Relaxed structures from a DFT study of the etch step *OH + *OH → *O + H2O(g) (H2O forming from OH and a neighbouring OH; once the site has reacted with 2 HBr) on bare monoclinic ZrO2(-111)

They can include metastable forms and reference structures, such as a clean host or a free molecule. Learned potentials proposed many of the starting structures, and made any amorphous part.

A slab (72 O and 36 Zr atoms), relaxed in r2SCAN+rVV10 with the first 36 atoms held:
108
Lattice="11.9703 0 0 -4.9808 11.1149 0 0 0 22.5" pbc="T T F"
O 8.003 3.232 6
O 2.352 6.937 6
O -3.298 10.642 6
O 10.682 0.442 6.446
O 5.031 4.147 6.446
O -0.619 7.852 6.446
O 4.436 0.532 6.537
O -1.214 4.237 6.537
O 5.106 7.942 6.537
O 8.232 0.659 6.927
Zr 9.528 2.347 6.899
O 2.582 4.364 6.927
Zr 3.877 6.052 6.899
O -3.069 8.069 6.927
Zr -1.773 9.757 6.899
O 1.8 2.027 7.142
O 8.12 5.732 7.142
O 2.47 9.437 7.142
Zr 3.832 2.599 7.155
Zr -1.819 6.304 7.155
Zr 4.501 10.009 7.155
Zr 6.307 0.128 7.431
Zr 0.589 0.353 7.428
Zr 0.657 3.833 7.431
Zr 6.909 4.058 7.428
Zr 6.976 7.538 7.431
Zr 1.258 7.763 7.428
O 5.876 2.143 7.948
O 0.226 5.848 7.948
O 6.546 9.553 7.948
O -0.562 2.257 8.149
O 5.758 5.962 8.149
O 0.108 9.667 8.149
O 8.593 3.098 8.498
O 2.943 6.803 8.498
O -2.708 10.508 8.498
O 3.775 2.954 9.139
O -1.875 6.659 9.139
O 4.444 10.364 9.139
O 6.693 0.215 9.511
O 1.042 3.92 9.511
O 7.362 7.625 9.511
O 0.241 0.302 9.738
O 6.561 4.007 9.738
O 0.91 7.712 9.738
Zr 5.541 2.068 10.05
Zr -0.109 5.773 10.05
Zr 6.21 9.478 10.05
O 4.251 0.472 10.206
O -1.399 4.177 10.206
O 4.92 7.882 10.206
Zr -0.278 2.29 10.29
Zr 6.042 5.994 10.29
Zr 0.392 9.699 10.29
Zr 8.617 3.607 10.518
Zr 2.967 7.313 10.518
Zr -2.683 11.017 10.519
O 9.739 1.721 10.603
O 4.088 5.425 10.602
O -1.562 9.131 10.603
Zr 8.449 0.125 10.758
Zr 2.798 3.83 10.758
Zr -2.852 7.535 10.758
O 1.779 1.891 11.07
O 8.099 5.596 11.07
O 2.448 9.301 11.07
O 7.297 1.978 11.298
O 1.646 5.683 11.297
O -4.004 9.387 11.298
O 4.565 2.944 11.669
O -1.085 6.649 11.67
O 5.235 10.354 11.67
O -0.257 2.793 12.312
O 6.063 6.498 12.312
O 0.413 10.203 12.312
O 8.901 3.641 12.659
O 3.249 7.346 12.658
O -2.401 11.051 12.659
O 8.113 0.05 12.859
O 2.463 3.755 12.859
O -3.188 7.46 12.859
Zr 1.431 1.84 13.381
Zr 7.684 2.065 13.378
Zr 7.751 5.545 13.381
Zr 2.034 5.77 13.378
Zr 2.101 9.25 13.381
Zr -3.617 9.474 13.378
O 0.221 0.164 13.67
Zr 4.509 3.297 13.653
O 6.541 3.869 13.67
Zr -1.142 7.002 13.653
O 0.891 7.574 13.671
Zr 5.178 10.707 13.653
O 5.757 1.533 13.88
Zr -1.188 3.55 13.91
O 0.107 5.238 13.88
Zr 5.131 7.255 13.91
O 6.427 8.943 13.881
Zr -0.519 10.96 13.91
O 9.552 1.661 14.273
O 3.902 5.366 14.274
O -1.748 9.07 14.274
O 3.309 1.75 14.362
O -2.342 5.455 14.363
O 3.978 9.159 14.362
O 0.337 2.665 14.808
O 6.657 6.371 14.808
O 1.006 10.076 14.808

A slab (1 Br, 1 H, 72 O and 36 Zr atoms), relaxed in r2SCAN+rVV10 with the first 36 atoms held:
110
Lattice="11.9703 0 0 -4.9808 11.1149 0 0 0 22.5" pbc="T T F"
O 8.003 3.232 6
O 2.352 6.937 6
O -3.298 10.642 6
O 10.682 0.442 6.446
O 5.031 4.147 6.446
O -0.619 7.852 6.446
O 4.436 0.532 6.537
O -1.214 4.237 6.537
O 5.106 7.942 6.537
O 8.232 0.659 6.927
Zr 9.528 2.347 6.899
O 2.582 4.364 6.927
Zr 3.877 6.052 6.899
O -3.069 8.069 6.927
Zr -1.773 9.757 6.899
O 1.8 2.027 7.142
O 8.12 5.732 7.142
O 2.47 9.437 7.142
Zr 3.832 2.599 7.155
Zr -1.819 6.304 7.155
Zr 4.501 10.009 7.155
Zr 6.307 0.128 7.431
Zr 0.589 0.353 7.428
Zr 0.657 3.833 7.431
Zr 6.909 4.058 7.428
Zr 6.976 7.538 7.431
Zr 1.258 7.763 7.428
O 5.876 2.143 7.948
O 0.226 5.848 7.948
O 6.546 9.553 7.948
O -0.562 2.257 8.149
O 5.758 5.962 8.149
O 0.108 9.667 8.149
O 8.593 3.098 8.498
O 2.943 6.803 8.498
O -2.708 10.508 8.498
O 3.774 2.948 9.14
O -1.869 6.667 9.136
O 4.44 10.379 9.144
O 6.703 0.215 9.517
O 1.045 3.915 9.511
O 7.358 7.627 9.512
O 0.247 0.313 9.734
O 6.556 4.001 9.739
O 0.917 7.717 9.744
Zr -0.107 5.774 10.05
Zr 5.55 2.058 10.052
Zr 6.187 9.497 10.079
O 4.253 0.471 10.196
O -1.404 4.183 10.191
O 4.914 7.879 10.2
Zr -0.289 2.294 10.289
Zr 6.045 6.003 10.281
Zr 0.407 9.709 10.292
Zr 8.608 3.613 10.501
Zr 2.967 7.313 10.522
Zr -2.675 10.998 10.494
O 9.742 1.742 10.617
O 4.085 5.423 10.592
O -1.549 9.13 10.602
Zr 2.809 3.843 10.747
Zr -2.855 7.538 10.747
Zr 8.486 0.111 10.81
O 8.094 5.607 11.046
O 1.781 1.881 11.076
O 2.454 9.305 11.094
O 7.301 1.971 11.314
O 1.64 5.673 11.298
O -3.985 9.392 11.279
O 4.559 2.934 11.674
O -1.089 6.635 11.676
O 5.222 10.353 11.682
O -0.224 2.855 12.318
O 6.047 6.489 12.3
O 0.43 10.234 12.312
O 8.896 3.685 12.628
O 3.24 7.321 12.649
O -2.374 11.066 12.643
O -3.196 7.468 12.845
O 8.142 0.06 12.941
O 2.451 3.739 12.856
Zr 1.503 1.775 13.248
Zr 7.665 2.085 13.385
Zr 7.724 5.573 13.361
Zr 2.02 5.752 13.381
Zr 2.113 9.24 13.38
Zr -3.638 9.48 13.36
O 0.226 0.199 13.478
O 6.529 3.883 13.637
O 0.881 7.562 13.645
Zr 4.502 3.304 13.657
Zr -1.143 7.018 13.652
Zr -1.291 3.596 13.831
O 6.421 8.93 13.78
Zr 5.183 10.707 13.832
O 5.751 1.546 13.932
O 0.114 5.201 13.936
Zr 5.114 7.264 13.904
Zr -0.502 10.95 13.923
O -1.742 9.066 14.241
O 3.281 1.742 14.346
O 9.537 1.815 14.256
O 3.894 5.347 14.265
O -2.35 5.46 14.331
O 3.965 9.093 14.351
O 6.651 6.383 14.795
O 1.005 10.05 14.809
O 0.288 2.571 14.885
H -0.001 1.85 15.484
Br 5.986 10.949 16.388

A slab (1 Br, 1 H, 72 O and 36 Zr atoms), relaxed in r2SCAN+rVV10 with the first 36 atoms held:
110
Lattice="11.9703 0 0 -4.9808 11.1149 0 0 0 22.5" pbc="T T F"
O 8.003 3.232 6
O 2.352 6.937 6
O -3.298 10.642 6
O 10.682 0.442 6.446
O 5.031 4.147 6.446
O -0.619 7.852 6.446
O 4.436 0.532 6.537
O -1.214 4.237 6.537
O 5.106 7.942 6.537
O 8.232 0.659 6.927
Zr 9.528 2.347 6.899
O 2.582 4.364 6.927
Zr 3.877 6.052 6.899
O -3.069 8.069 6.927
Zr -1.773 9.757 6.899
O 1.8 2.027 7.142
O 8.12 5.732 7.142
O 2.47 9.437 7.142
Zr 3.832 2.599 7.155
Zr -1.819 6.304 7.155
Zr 4.501 10.009 7.155
Zr 6.307 0.128 7.431
Zr 0.589 0.353 7.428
Zr 0.657 3.833 7.431
Zr 6.909 4.058 7.428
Zr 6.976 7.538 7.431
Zr 1.258 7.763 7.428
O 5.876 2.143 7.948
O 0.226 5.848 7.948
O 6.546 9.553 7.948
O -0.562 2.257 8.149
O 5.758 5.962 8.149
O 0.108 9.667 8.149
O 8.593 3.098 8.498
O 2.943 6.803 8.498
O -2.708 10.508 8.498
O 3.775 2.949 9.138
O -1.882 6.636 9.137
O 4.441 10.361 9.137
O 6.694 0.216 9.514
O 1.038 3.917 9.521
O 7.362 7.623 9.509
O 0.243 0.314 9.741
O 6.562 4.003 9.738
O 0.91 7.709 9.731
Zr -0.106 5.774 10.049
Zr 6.21 9.483 10.045
Zr 5.544 2.067 10.052
O 4.257 0.469 10.207
O 4.922 7.882 10.206
O -1.392 4.173 10.264
Zr 6.047 5.994 10.287
Zr 0.394 9.696 10.289
Zr -0.289 2.304 10.351
Zr 8.615 3.598 10.524
Zr 2.969 7.311 10.517
Zr -2.682 11.005 10.489
O 9.728 1.724 10.594
O 4.093 5.423 10.594
O -1.568 9.133 10.575
Zr 2.807 3.842 10.749
Zr -2.854 7.539 10.75
Zr 8.446 0.123 10.76
O 1.791 1.885 11.071
O 8.1 5.586 11.072
O 2.447 9.29 11.062
O 7.302 1.985 11.312
O 1.649 5.681 11.296
O -4.004 9.402 11.285
O -1.068 6.688 11.648
O 4.562 2.934 11.665
O 5.241 10.369 11.656
O 6.056 6.501 12.303
O 0.397 10.164 12.316
O -0.252 2.699 12.408
O -2.403 11.061 12.634
O 8.921 3.639 12.707
O 3.243 7.329 12.658
O 8.069 0.014 12.84
O 2.463 3.734 12.845
O -3.197 7.482 12.827
Zr 1.498 1.761 13.263
Zr 7.697 2.036 13.393
Zr 7.728 5.55 13.369
Zr 2.022 5.743 13.381
Zr 2.109 9.227 13.378
Zr -3.621 9.47 13.374
Zr 4.517 3.292 13.649
O 6.534 3.859 13.613
Zr -1.134 7.032 13.626
Zr 5.183 10.698 13.638
O 0.904 7.546 13.698
O 0.263 0.159 13.751
O 6.436 8.921 13.849
O 5.768 1.523 13.898
O 0.086 5.198 13.855
Zr 5.121 7.253 13.906
Zr -0.5 10.944 13.921
Zr -1.304 3.624 14.024
O 9.614 1.551 14.121
O 3.311 1.726 14.346
O 3.896 5.343 14.264
O -2.349 5.537 14.262
O -1.747 9.082 14.26
O 3.982 9.146 14.354
O 6.637 6.36 14.8
O 1.016 10.06 14.809
O 0.504 2.704 14.875
H 0.436 2.414 15.789
Br 9.863 3.455 16.547

A slab (1 Br, 1 H, 72 O and 36 Zr atoms), relaxed in r2SCAN+rVV10 with the first 36 atoms held:
110
Lattice="11.9703 0 0 -4.9808 11.1149 0 0 0 22.5" pbc="T T F"
O 8.003 3.232 6
O 2.352 6.937 6
O -3.298 10.642 6
O 10.682 0.442 6.446
O 5.031 4.147 6.446
O -0.619 7.852 6.446
O 4.436 0.532 6.537
O -1.214 4.237 6.537
O 5.106 7.942 6.537
O 8.232 0.659 6.927
Zr 9.528 2.347 6.899
O 2.582 4.364 6.927
Zr 3.877 6.052 6.899
O -3.069 8.069 6.927
Zr -1.773 9.757 6.899
O 1.8 2.027 7.142
O 8.12 5.732 7.142
O 2.47 9.437 7.142
Zr 3.832 2.599 7.155
Zr -1.819 6.304 7.155
Zr 4.501 10.009 7.155
Zr 6.307 0.128 7.431
Zr 0.589 0.353 7.428
Zr 0.657 3.833 7.431
Zr 6.909 4.058 7.428
Zr 6.976 7.538 7.431
Zr 1.258 7.763 7.428
O 5.876 2.143 7.948
O 0.226 5.848 7.948
O 6.546 9.553 7.948
O -0.562 2.257 8.149
O 5.758 5.962 8.149
O 0.108 9.667 8.149
O 8.593 3.098 8.498
O 2.943 6.803 8.498
O -2.708 10.508 8.498
O 3.769 2.964 9.139
O -1.872 6.668 9.131
O 4.449 10.374 9.138
O 6.699 0.218 9.511
O 1.046 3.909 9.516
O 7.362 7.632 9.509
O 0.252 0.314 9.73
O 6.556 4.011 9.738
O 0.91 7.716 9.745
Zr 5.539 2.073 10.042
Zr 6.208 9.478 10.047
Zr -0.093 5.772 10.056
O 4.25 0.468 10.173
O -1.393 4.168 10.198
O 4.915 7.889 10.198
Zr -0.289 2.294 10.29
Zr 6.039 6.015 10.307
Zr 0.405 9.703 10.302
Zr 8.61 3.617 10.503
Zr 2.957 7.308 10.535
Zr -2.669 11.005 10.491
O 9.738 1.729 10.599
O 4.098 5.429 10.607
O -1.545 9.129 10.634
Zr -2.854 7.529 10.745
Zr 8.448 0.13 10.759
Zr 2.798 3.865 10.77
O 1.783 1.884 11.087
O 8.087 5.603 11.063
O 2.468 9.305 11.074
O 7.3 1.99 11.296
O 1.654 5.684 11.294
O -3.995 9.402 11.291
O -1.148 6.576 11.644
O 4.543 2.918 11.657
O 5.263 10.383 11.66
O 6.081 6.576 12.32
O 0.471 10.308 12.297
O -0.245 2.773 12.353
O 8.953 3.647 12.626
O -2.376 11.077 12.639
O 3.283 7.35 12.675
O 8.141 0.074 12.862
O 2.424 3.755 12.881
O -3.173 7.48 12.854
Zr 1.547 1.783 13.258
O 0.816 7.615 13.304
Zr 7.704 2.069 13.374
Zr 7.726 5.589 13.375
Zr 2.128 9.229 13.385
Zr -3.606 9.481 13.37
Zr 2.073 5.8 13.471
Zr 4.552 3.299 13.625
O 6.586 3.872 13.588
Zr -1.124 7.029 13.608
Zr 5.219 10.744 13.635
O 0.269 0.223 13.687
Zr -1.263 3.616 13.841
O 0.117 5.242 13.915
O 6.468 8.979 13.904
Zr -0.474 10.959 13.914
O 5.811 1.538 13.961
O 4.107 5.259 14.037
Zr 5.101 7.272 13.967
O -1.726 9.087 14.243
O 9.596 1.735 14.278
O -2.341 5.442 14.324
O 4.041 9.23 14.298
O 3.307 1.742 14.36
O 6.673 6.389 14.819
O 1.004 10.02 14.805
O 0.385 2.678 14.917
H 0.87 3.203 15.561
Br 2.516 6.941 15.918

A slab (2 Br, 2 H, 72 O and 36 Zr atoms), relaxed in r2SCAN+rVV10 with the first 36 atoms held:
112
Lattice="11.9703 0 0 -4.9808 11.1149 0 0 0 22.5" pbc="T T F"
O 8.003 3.232 6
O 2.352 6.937 6
O -3.298 10.642 6
O 10.682 0.442 6.446
O 5.031 4.147 6.446
O -0.619 7.852 6.446
O 4.436 0.532 6.537
O -1.214 4.237 6.537
O 5.106 7.942 6.537
O 8.232 0.659 6.927
Zr 9.528 2.347 6.899
O 2.582 4.364 6.927
Zr 3.877 6.052 6.899
O -3.069 8.069 6.927
Zr -1.773 9.757 6.899
O 1.8 2.027 7.142
O 8.12 5.732 7.142
O 2.47 9.437 7.142
Zr 3.832 2.599 7.155
Zr -1.819 6.304 7.155
Zr 4.501 10.009 7.155
Zr 6.307 0.128 7.431
Zr 0.589 0.353 7.428
Zr 0.657 3.833 7.431
Zr 6.909 4.058 7.428
Zr 6.976 7.538 7.431
Zr 1.258 7.763 7.428
O 5.876 2.143 7.948
O 0.226 5.848 7.948
O 6.546 9.553 7.948
O -0.562 2.257 8.149
O 5.758 5.962 8.149
O 0.108 9.667 8.149
O 8.593 3.098 8.498
O 2.943 6.803 8.498
O -2.708 10.508 8.498
O 3.77 2.979 9.128
O -1.868 6.673 9.125
O 4.445 10.382 9.138
O 6.704 0.217 9.512
O 1.038 3.911 9.512
O 7.367 7.623 9.507
O 0.251 0.321 9.727
O 6.559 4.008 9.743
O 0.921 7.731 9.739
Zr 5.547 2.071 10.047
Zr -0.091 5.777 10.049
Zr 6.21 9.474 10.027
O 4.247 0.467 10.136
O -1.395 4.17 10.226
O 4.92 7.883 10.177
Zr -0.293 2.306 10.303
Zr 6.05 6.003 10.314
Zr 0.403 9.711 10.299
Zr 8.603 3.594 10.527
Zr 2.965 7.321 10.529
Zr -2.67 11.021 10.48
O 9.746 1.724 10.607
O 4.111 5.427 10.631
O -1.543 9.141 10.648
Zr 2.794 3.869 10.747
Zr -2.855 7.533 10.733
Zr 8.436 0.149 10.779
O 1.761 1.898 11.092
O 8.119 5.585 11.075
O 2.475 9.322 11.097
O 7.296 1.984 11.306
O 1.66 5.696 11.275
O -3.992 9.416 11.276
O 4.472 2.857 11.629
O -1.131 6.609 11.619
O 5.257 10.35 11.636
O 6.124 6.622 12.306
O 0.488 10.372 12.285
O -0.25 2.787 12.394
O -2.358 11.098 12.619
O 9.007 3.58 12.701
O 3.312 7.35 12.656
O -3.165 7.502 12.833
O 8.188 0.138 12.906
O 2.43 3.783 12.875
O 6.508 3.909 13.224
Zr 1.535 1.797 13.258
O 0.85 7.663 13.25
Zr -3.567 9.49 13.345
Zr 7.748 5.566 13.379
Zr 2.14 9.264 13.38
Zr 7.654 2.119 13.478
Zr 2.101 5.829 13.45
Zr 4.528 3.333 13.577
Zr -1.102 7.107 13.564
Zr 5.29 10.622 13.592
O 0.309 0.194 13.692
Zr -1.206 3.747 13.883
O 0.141 5.29 13.873
Zr 5.123 7.239 13.946
O 6.515 8.937 13.906
Zr -0.477 10.997 13.898
O 5.782 1.605 13.967
O 4.113 5.285 14.048
O -2.279 5.555 14.247
O -1.694 9.125 14.221
O 3.29 1.758 14.349
O 4.06 9.182 14.293
O 9.818 1.528 14.358
O 6.672 6.331 14.81
O 1.017 10.07 14.789
O 0.386 2.725 14.943
H 9.744 1.623 15.32
H 0.89 3.166 15.634
Br 8.176 3.339 15.93
Br 2.407 6.918 15.916

A slab (2 Br, 2 H, 72 O and 36 Zr atoms), relaxed in r2SCAN+rVV10 with the first 36 atoms held:
112
Lattice="11.9703 0 0 -4.9808 11.1149 0 0 0 22.5" pbc="T T F"
O 8.003 3.232 6
O 2.352 6.937 6
O -3.298 10.642 6
O 10.682 0.442 6.446
O 5.031 4.147 6.446
O -0.619 7.852 6.446
O 4.436 0.532 6.537
O -1.214 4.237 6.537
O 5.106 7.942 6.537
O 8.232 0.659 6.927
Zr 9.528 2.347 6.899
O 2.582 4.364 6.927
Zr 3.877 6.052 6.899
O -3.069 8.069 6.927
Zr -1.773 9.757 6.899
O 1.8 2.027 7.142
O 8.12 5.732 7.142
O 2.47 9.437 7.142
Zr 3.832 2.599 7.155
Zr -1.819 6.304 7.155
Zr 4.501 10.009 7.155
Zr 6.307 0.128 7.431
Zr 0.589 0.353 7.428
Zr 0.657 3.833 7.431
Zr 6.909 4.058 7.428
Zr 6.976 7.538 7.431
Zr 1.258 7.763 7.428
O 5.876 2.143 7.948
O 0.226 5.848 7.948
O 6.546 9.553 7.948
O -0.562 2.257 8.149
O 5.758 5.962 8.149
O 0.108 9.667 8.149
O 8.593 3.098 8.498
O 2.943 6.803 8.498
O -2.708 10.508 8.498
O 3.771 2.967 9.135
O -1.875 6.656 9.124
O 4.446 10.368 9.134
O 6.7 0.224 9.513
O 1.036 3.911 9.52
O 7.365 7.618 9.507
O 0.248 0.325 9.732
O 6.566 4.005 9.744
O 0.911 7.721 9.735
Zr 5.534 2.074 10.039
Zr 6.215 9.471 10.033
Zr -0.088 5.78 10.051
O 4.247 0.471 10.154
O -1.392 4.167 10.249
O 4.923 7.881 10.193
Zr -0.291 2.307 10.337
Zr 6.045 6.001 10.31
Zr 0.402 9.706 10.298
Zr 8.621 3.598 10.525
Zr 2.962 7.311 10.528
Zr -2.677 11.022 10.481
O 9.731 1.725 10.606
O 4.105 5.424 10.603
O -1.548 9.141 10.631
Zr -2.852 7.54 10.727
Zr 8.446 0.123 10.753
Zr 2.795 3.868 10.761
O 1.775 1.9 11.085
O 8.113 5.575 11.085
O 2.465 9.303 11.073
O 7.291 1.992 11.318
O 1.66 5.689 11.281
O -3.997 9.419 11.27
O -1.136 6.62 11.61
O 5.264 10.36 11.633
O 4.531 2.902 11.652
O 6.089 6.553 12.317
O 0.47 10.344 12.285
O -0.268 2.727 12.427
O -2.388 11.086 12.62
O 3.306 7.33 12.657
O 8.16 0.071 12.843
O 8.988 3.577 12.759
O -3.179 7.516 12.813
O 2.434 3.769 12.867
O 0.84 7.649 13.241
Zr 1.518 1.786 13.26
Zr -3.598 9.489 13.35
Zr 7.644 2.052 13.38
Zr 7.739 5.579 13.367
Zr 2.128 9.239 13.383
O 6.56 3.869 13.507
Zr 2.097 5.812 13.459
Zr 4.526 3.303 13.618
Zr -1.12 7.12 13.559
Zr 5.255 10.621 13.607
O 0.279 0.178 13.746
O 0.12 5.316 13.864
O 6.479 8.919 13.863
Zr -0.491 10.969 13.902
O 5.799 1.556 13.983
Zr -1.198 3.794 13.975
Zr 5.104 7.223 13.97
O 4.107 5.258 14.06
O -2.319 5.592 14.233
O -1.717 9.122 14.228
O 3.309 1.73 14.342
O 4.047 9.175 14.294
O 9.519 1.429 14.458
O 6.681 6.355 14.817
O 1.003 10.041 14.79
O 0.485 2.742 14.864
H 9.672 1.735 15.38
H 0.608 2.701 15.815
Br 2.464 6.966 15.888
Br 9.903 3.548 16.547

A slab (2 Br, 2 H, 72 O and 36 Zr atoms), relaxed in r2SCAN+rVV10 with the first 36 atoms held:
112
Lattice="11.9703 0 0 -4.9808 11.1149 0 0 0 22.5" pbc="T T F"
O 8.003 3.232 6
O 2.352 6.937 6
O -3.298 10.642 6
O 10.682 0.442 6.446
O 5.031 4.147 6.446
O -0.619 7.852 6.446
O 4.436 0.532 6.537
O -1.214 4.237 6.537
O 5.106 7.942 6.537
O 8.232 0.659 6.927
Zr 9.528 2.347 6.899
O 2.582 4.364 6.927
Zr 3.877 6.052 6.899
O -3.069 8.069 6.927
Zr -1.773 9.757 6.899
O 1.8 2.027 7.142
O 8.12 5.732 7.142
O 2.47 9.437 7.142
Zr 3.832 2.599 7.155
Zr -1.819 6.304 7.155
Zr 4.501 10.009 7.155
Zr 6.307 0.128 7.431
Zr 0.589 0.353 7.428
Zr 0.657 3.833 7.431
Zr 6.909 4.058 7.428
Zr 6.976 7.538 7.431
Zr 1.258 7.763 7.428
O 5.876 2.143 7.948
O 0.226 5.848 7.948
O 6.546 9.553 7.948
O -0.562 2.257 8.149
O 5.758 5.962 8.149
O 0.108 9.667 8.149
O 8.593 3.098 8.498
O 2.943 6.803 8.498
O -2.708 10.508 8.498
O 3.768 2.961 9.137
O -1.86 6.692 9.119
O 4.439 10.387 9.151
O 6.718 0.215 9.523
O 1.042 3.904 9.509
O 7.356 7.63 9.504
O 0.252 0.321 9.726
O 6.554 3.999 9.747
O 0.931 7.738 9.755
Zr 5.546 2.063 10.045
Zr 6.195 9.485 10.05
O 4.251 0.468 10.148
Zr -0.09 5.774 10.051
O -1.4 4.18 10.183
O 4.911 7.88 10.19
Zr -0.294 2.3 10.291
Zr 6.039 6.008 10.295
Zr 0.42 9.721 10.309
Zr 8.61 3.611 10.501
Zr 2.96 7.308 10.541
Zr -2.669 11.019 10.481
O 9.736 1.735 10.595
O 4.094 5.419 10.601
Zr -2.851 7.542 10.713
O -1.526 9.142 10.657
Zr 8.488 0.127 10.832
Zr 2.792 3.862 10.757
O 8.097 5.608 11.04
O 1.764 1.893 11.094
O 2.488 9.326 11.151
O 7.291 1.969 11.328
O 1.641 5.671 11.279
O -3.98 9.412 11.263
O -1.156 6.579 11.626
O 4.508 2.887 11.659
O 5.264 10.346 11.663
O -0.271 2.799 12.35
O 6.074 6.548 12.306
O 0.511 10.398 12.298
O 8.962 3.652 12.621
O 3.275 7.275 12.647
O -2.364 11.09 12.618
O -3.172 7.498 12.819
O 2.407 3.764 12.888
O 8.315 0.19 13.042
O 0.81 7.659 13.232
Zr 1.494 1.791 13.254
Zr 7.739 5.597 13.338
Zr -3.574 9.487 13.331
Zr 7.6 2.145 13.412
Zr 2.112 9.222 13.41
O 6.512 3.914 13.453
Zr 2.059 5.801 13.471
O 0.281 0.172 13.627
Zr 4.488 3.301 13.623
Zr -1.133 7.092 13.575
Zr 5.299 10.506 13.745
Zr -1.258 3.765 13.832
O 6.502 8.867 13.835
O 0.099 5.299 13.874
Zr -0.493 10.983 13.906
O 5.769 1.59 14.02
Zr 5.082 7.157 13.961
O 4.074 5.249 14.101
O -1.709 9.112 14.215
O 3.264 1.73 14.345
O -2.346 5.543 14.302
O 4.033 9.044 14.255
O 9.225 2.446 14.785
O 6.683 6.327 14.807
O 0.99 10.044 14.802
O 0.245 2.645 14.887
H 9.441 1.858 15.541
H -0.005 1.981 15.551
Br 2.348 6.957 15.895
Br 10.447 0.107 16.364

A slab (2 Br, 71 O and 36 Zr atoms), relaxed in r2SCAN+rVV10 with the first 36 atoms held:
109
Lattice="11.9703 0 0 -4.9808 11.1149 0 0 0 22.5" pbc="T T F"
O 8.003 3.232 6
O 2.352 6.937 6
O -3.298 10.642 6
O 10.682 0.442 6.446
O 5.032 4.147 6.446
O -0.619 7.852 6.446
O 4.436 0.532 6.537
O -1.214 4.237 6.537
O 5.106 7.942 6.537
O 8.232 0.659 6.926
Zr 9.528 2.347 6.899
O 2.582 4.364 6.926
Zr 3.877 6.052 6.899
O -3.069 8.069 6.926
Zr -1.773 9.757 6.899
O 1.8 2.027 7.142
O 8.12 5.732 7.142
O 2.47 9.437 7.142
Zr 3.832 2.599 7.155
Zr -1.819 6.304 7.155
Zr 4.501 10.009 7.155
Zr 6.307 0.128 7.431
Zr 0.589 0.353 7.428
Zr 0.657 3.833 7.431
Zr 6.909 4.058 7.428
Zr 6.976 7.538 7.431
Zr 1.258 7.762 7.428
O 5.876 2.143 7.948
O 0.226 5.848 7.948
O 6.546 9.553 7.948
O -0.562 2.257 8.149
O 5.758 5.962 8.149
O 0.108 9.667 8.149
O 8.593 3.098 8.498
O 2.943 6.803 8.498
O -2.708 10.508 8.498
O 3.768 2.974 9.132
O -1.866 6.683 9.124
O 4.446 10.372 9.14
O 6.705 0.219 9.512
O 1.037 3.916 9.508
O 7.368 7.613 9.509
O 0.245 0.312 9.729
O 6.568 4.006 9.745
O 0.921 7.734 9.743
Zr 5.523 2.073 10.033
Zr 6.219 9.462 10.03
O 4.242 0.471 10.145
Zr -0.09 5.782 10.052
O -1.403 4.176 10.193
O 4.922 7.878 10.187
Zr -0.278 2.295 10.284
Zr 6.042 5.994 10.313
Zr 0.404 9.714 10.306
Zr 8.632 3.599 10.52
Zr 2.962 7.316 10.531
Zr -2.682 11.038 10.504
O 9.738 1.72 10.6
O 4.1 5.425 10.612
Zr -2.846 7.538 10.731
O -1.536 9.138 10.662
Zr 8.458 0.124 10.77
Zr 2.782 3.859 10.763
O 1.768 1.906 11.082
O 8.121 5.574 11.094
O 2.475 9.326 11.111
O 7.274 1.977 11.296
O 1.655 5.695 11.276
O -3.994 9.407 11.275
O -1.152 6.587 11.628
O 5.26 10.329 11.64
O 4.519 2.904 11.652
O -0.27 2.818 12.312
O 6.099 6.552 12.319
O 0.495 10.408 12.286
O -2.393 11.071 12.632
O 8.976 3.544 12.749
O 3.311 7.332 12.653
O -3.167 7.503 12.839
O 8.257 0.154 12.924
O 2.431 3.802 12.875
O 0.82 7.701 13.208
Zr 7.542 2.106 13.343
Zr -3.578 9.497 13.348
Zr 1.422 1.874 13.377
Zr 7.772 5.578 13.377
Zr 2.108 9.263 13.408
O 6.517 3.91 13.481
Zr 2.104 5.846 13.456
Zr 4.472 3.32 13.62
Zr -1.127 7.114 13.579
Zr 5.278 10.556 13.615
O 0.244 0.174 13.729
O 0.138 5.382 13.844
O 6.483 8.897 13.841
Zr -1.077 3.783 13.88
Zr -0.529 10.995 13.887
O 5.738 1.592 13.983
Zr 5.112 7.196 13.964
O 4.091 5.281 14.106
O -1.717 9.122 14.242
O 3.277 1.75 14.342
O -2.308 5.545 14.329
O 4.047 9.143 14.304
O 0.363 2.781 14.786
O 6.7 6.347 14.821
O 0.981 10.079 14.791
Br 9.401 1.702 15.381
Br 2.368 7.012 15.883
